Relaxed structures from a DFT study of Ge on Si's site next to interstitial H in SiO2 (P3221)

They can include metastable forms, forms that only their symmetry keeps from distorting, and reference structures, such as a clean host or a free molecule. Many lattices were held, and may come from another functional. Learned potentials proposed many of the starting structures, and made any amorphous part.

A supercell with the defect (1 Ge, 1 H, 48 O and 23 Si atoms, charge -1), relaxed in r2SCAN:
73
Lattice="0 -8.5203 -5.416 0 8.5203 -5.416 9.8384 0 -5.416" pbc="T T T"
O 8.184 0.661 -13.823
O 6.312 -1.096 -13.253
O 8.56 3.151 -13.157
Si 9.744 -4.178 -12.644
Si 7.266 0.052 -12.636
Si 9.593 4.265 -12.626
O 8.7 -3.03 -12.126
O 6.345 1.195 -11.97
O 8.71 5.452 -11.987
O 3.329 -0.614 -11.634
O 8.208 -0.556 -11.473
O 5.707 3.657 -11.42
Si 3.772 -1.969 -10.897
Si 8.698 -1.983 -10.894
Si 6.295 2.294 -10.78
Si 8.651 6.549 -10.812
O 5.228 -1.775 -10.219
O 7.766 2.572 -10.17
O 7.511 -5.928 -10.087
Ge 1.441 0.901 -10.123
O 2.844 2.149 -10.105
O 7.691 -2.488 -9.728
O 2.759 -2.419 -9.726
O 7.659 6.039 -9.65
O 5.4 1.753 -9.551
Si 6.245 -2.25 -9.053
Si 8.594 -6.398 -8.998
Si 1.325 -2.209 -9.029
Si 8.755 2.035 -8.999
Si 6.225 6.269 -8.965
Si 3.895 1.893 -8.949
O 0.794 -3.619 -8.462
O 5.761 -3.625 -8.362
O 8.206 0.646 -8.387
O 5.759 4.882 -8.299
O 3.567 0.526 -8.107
O 3.912 -5.408 -7.891
O 6.334 -1.111 -7.907
O 3.864 3.105 -7.867
O 1.471 -1.204 -7.766
O 8.848 3.125 -7.815
Si 4.811 -4.261 -7.213
Si 7.249 0.038 -7.239
Si 4.749 4.256 -7.205
Si 2.403 -0.037 -7.134
O 1.246 -7.536 -6.568
O 3.883 -3.089 -6.609
O 1.452 1.167 -6.608
O 6.317 1.194 -6.612
O 3.79 5.398 -6.61
O 0.732 3.648 -6.084
O 0.917 -4.522 -6.047
O 8.128 -0.584 -6.032
O 5.612 3.657 -5.986
O 3.16 -0.67 -5.856
Si 3.738 -2.084 -5.355
Si 1.317 2.289 -5.447
Si 6.14 2.255 -5.407
H 0.663 -5.165 -5.347
O 0.321 -1.793 -4.828
O 2.752 2.62 -4.793
O 5.181 -1.805 -4.691
O 0.261 6.763 -4.746
O 0.159 -6.325 -4.313
O 5.122 1.643 -4.319
O 0.344 1.75 -4.276
O 2.747 -2.707 -4.246
Si 1.281 -2.373 -3.661
Si 3.71 2.014 -3.636
O 3.096 0.652 -3.063
O 0.642 -3.699 -3.015
O 1.406 -1.269 -2.499
Si 2.234 -0.026 -1.876

A supercell with the defect (1 Ge, 1 H, 48 O and 23 Si atoms, charge -1), relaxed in HSE06:
73
Lattice="0 -8.5203 -5.416 0 8.5203 -5.416 9.8384 0 -5.416" pbc="T T T"
O 8.197 0.669 -13.811
O 6.325 -1.085 -13.265
O 8.581 3.157 -13.169
Si 9.744 -4.173 -12.65
Si 7.277 0.053 -12.636
Si 9.607 4.265 -12.624
O 8.697 -3.041 -12.117
O 6.356 1.187 -11.964
O 8.727 5.444 -11.978
O 3.333 -0.629 -11.643
O 8.213 -0.566 -11.48
O 5.709 3.644 -11.427
Si 3.764 -1.976 -10.892
Si 8.691 -1.99 -10.893
Si 6.292 2.286 -10.781
Si 8.646 6.546 -10.813
O 5.21 -1.779 -10.204
O 7.754 2.57 -10.163
O 7.501 -5.936 -10.072
Ge 1.449 0.901 -10.117
O 2.834 2.152 -10.092
O 7.676 -2.485 -9.738
O 2.739 -2.413 -9.735
O 7.642 6.037 -9.667
O 5.388 1.748 -9.564
Si 6.24 -2.244 -9.052
Si 8.601 -6.398 -9
Si 1.315 -2.19 -9.027
Si 8.752 2.04 -9.001
Si 6.221 6.278 -8.966
Si 3.894 1.899 -8.948
O 0.787 -3.597 -8.458
O 8.209 0.656 -8.38
O 5.77 -3.612 -8.348
O 5.762 4.9 -8.285
O 3.567 0.541 -8.101
O 3.925 -5.396 -7.9
O 6.338 -1.099 -7.918
O 3.88 3.114 -7.877
O 1.475 -1.196 -7.763
O 8.855 3.133 -7.829
Si 4.82 -4.26 -7.211
Si 7.254 0.039 -7.242
Si 4.759 4.257 -7.201
Si 2.407 -0.032 -7.135
O 1.259 -7.549 -6.552
O 3.896 -3.095 -6.599
O 1.462 1.165 -6.599
O 6.327 1.187 -6.603
O 3.796 5.384 -6.592
O 0.914 -4.534 -6.06
O 0.739 3.639 -6.087
O 8.13 -0.596 -6.046
O 5.625 3.647 -5.995
O 3.166 -0.676 -5.867
H 0.655 -5.179 -5.369
Si 3.736 -2.084 -5.356
Si 6.141 2.249 -5.405
Si 1.316 2.286 -5.444
O 0.307 -1.803 -4.82
O 2.74 2.623 -4.778
O 5.167 -1.8 -4.678
O 0.241 6.782 -4.729
O 0.153 -6.341 -4.334
O 2.738 -2.704 -4.259
O 5.11 1.645 -4.331
O 0.332 1.748 -4.287
Si 1.281 -2.368 -3.662
Si 3.709 2.022 -3.635
O 0.659 -3.69 -3.001
O 3.102 0.667 -3.048
O 1.415 -1.256 -2.515
Si 2.243 -0.027 -1.874

A supercell with the defect (1 Ge, 1 H, 48 O and 23 Si atoms, charge -1), relaxed in PBEsol:
73
Lattice="0 -8.5203 -5.416 0 8.5203 -5.416 9.8384 0 -5.416" pbc="T T T"
O 8.188 0.638 -13.84
O 6.294 -1.103 -13.239
O 8.547 3.134 -13.14
Si 9.734 -4.176 -12.634
Si 7.258 0.055 -12.638
Si 9.584 4.267 -12.628
O 8.681 -3.005 -12.153
O 6.328 1.215 -11.995
O 8.69 5.466 -12.01
O 3.331 -0.596 -11.619
O 8.199 -0.531 -11.45
O 5.699 3.682 -11.399
Si 3.776 -1.967 -10.895
Si 8.701 -1.974 -10.897
Si 6.301 2.303 -10.784
Si 8.651 6.557 -10.816
O 5.249 -1.775 -10.239
O 7.789 2.585 -10.196
O 7.537 -5.919 -10.108
Ge 1.466 0.879 -10.114
O 2.866 2.14 -10.129
O 7.714 -2.503 -9.715
O 2.78 -2.427 -9.703
O 7.674 6.03 -9.639
O 5.43 1.744 -9.535
Si 6.253 -2.26 -9.055
Si 8.605 -6.407 -8.998
Si 1.327 -2.213 -9.025
Si 3.907 1.881 -8.953
Si 8.76 2.036 -9.004
Si 6.225 6.265 -8.967
O 0.8 -3.635 -8.461
O 5.765 -3.65 -8.377
O 8.205 0.633 -8.405
O 5.754 4.864 -8.314
O 3.583 0.499 -8.117
O 3.893 -5.418 -7.869
O 6.322 -1.123 -7.896
O 3.849 3.088 -7.854
O 1.443 -1.205 -7.752
O 8.827 3.122 -7.806
Si 4.804 -4.259 -7.212
Si 7.242 0.042 -7.244
Si 4.739 4.253 -7.205
Si 2.394 -0.031 -7.141
O 1.224 -7.538 -6.561
O 3.869 -3.068 -6.634
O 1.444 1.193 -6.634
O 6.298 1.207 -6.63
O 3.767 5.405 -6.625
O 0.733 3.678 -6.066
O 0.878 -4.521 -6.005
O 8.125 -0.56 -6.018
O 5.606 3.678 -5.966
O 3.143 -0.65 -5.839
Si 3.737 -2.074 -5.359
Si 1.326 2.304 -5.45
Si 6.145 2.262 -5.405
H 0.612 -5.202 -5.313
O 0.339 -1.775 -4.845
O 2.777 2.635 -4.809
O 0.279 6.771 -4.765
O 5.194 -1.79 -4.709
O 0.189 -6.324 -4.298
O 5.144 1.632 -4.297
O 0.366 1.745 -4.265
O 2.764 -2.725 -4.24
Si 1.284 -2.383 -3.668
Si 3.714 2.009 -3.634
O 3.085 0.638 -3.077
O 0.634 -3.721 -3.036
O 1.397 -1.291 -2.483
Si 2.223 -0.03 -1.872

A supercell with the defect (1 Ge, 1 H, 48 O and 23 Si atoms, charge -1), relaxed in RPBE:
73
Lattice="0 -8.5203 -5.416 0 8.5203 -5.416 9.8384 0 -5.416" pbc="T T T"
O 8.173 0.63 -13.848
O 6.271 -1.114 -13.232
O 8.524 3.132 -13.126
Si 9.737 -4.191 -12.637
Si 7.244 0.05 -12.635
Si 9.574 4.267 -12.626
O 8.677 -3.029 -12.134
O 6.306 1.211 -11.99
O 8.667 5.477 -12.027
O 3.339 -0.577 -11.612
O 8.199 -0.533 -11.449
O 5.693 3.692 -11.387
Si 3.782 -1.958 -10.893
Si 8.704 -1.978 -10.886
Si 6.298 2.306 -10.775
Si 8.651 6.559 -10.818
O 5.264 -1.76 -10.244
O 7.795 2.591 -10.193
O 7.558 -5.903 -10.13
Ge 1.469 0.887 -10.129
O 2.888 2.168 -10.15
O 7.723 -2.511 -9.691
O 2.797 -2.436 -9.689
O 7.69 6.022 -9.624
O 5.439 1.742 -9.513
Si 8.601 -6.406 -8.993
Si 6.249 -2.271 -9.046
Si 1.328 -2.227 -9.033
Si 3.903 1.884 -8.953
Si 8.759 2.018 -8.997
Si 6.223 6.262 -8.976
O 0.788 -3.656 -8.485
O 5.744 -3.673 -8.392
O 8.198 0.602 -8.415
O 5.739 4.85 -8.343
O 3.571 0.486 -8.132
O 6.301 -1.145 -7.865
O 3.86 -5.437 -7.845
O 1.415 -1.209 -7.756
O 3.823 3.082 -7.835
O 8.819 3.095 -7.781
Si 4.784 -4.267 -7.208
Si 7.23 0.035 -7.235
Si 4.728 4.256 -7.21
Si 2.376 -0.032 -7.147
O 1.22 -7.511 -6.601
O 3.847 -3.065 -6.644
O 1.42 1.198 -6.65
O 6.282 1.212 -6.635
O 3.757 5.417 -6.634
O 0.934 -4.516 -6.036
O 8.122 -0.543 -5.997
O 0.724 3.692 -6.05
O 5.615 3.699 -5.969
O 3.131 -0.64 -5.837
Si 3.738 -2.067 -5.362
Si 1.32 2.305 -5.449
Si 6.152 2.276 -5.408
H 0.665 -5.16 -5.33
O 0.35 -1.768 -4.841
O 2.782 2.636 -4.816
O 0.296 6.764 -4.792
O 5.211 -1.774 -4.737
O 0.199 -6.312 -4.266
O 5.164 1.646 -4.281
O 0.372 1.726 -4.257
O 2.781 -2.724 -4.222
Si 1.29 -2.387 -3.657
Si 3.715 2.001 -3.633
O 3.101 0.606 -3.101
O 0.64 -3.735 -3.037
O 1.384 -1.301 -2.459
Si 2.224 -0.026 -1.88
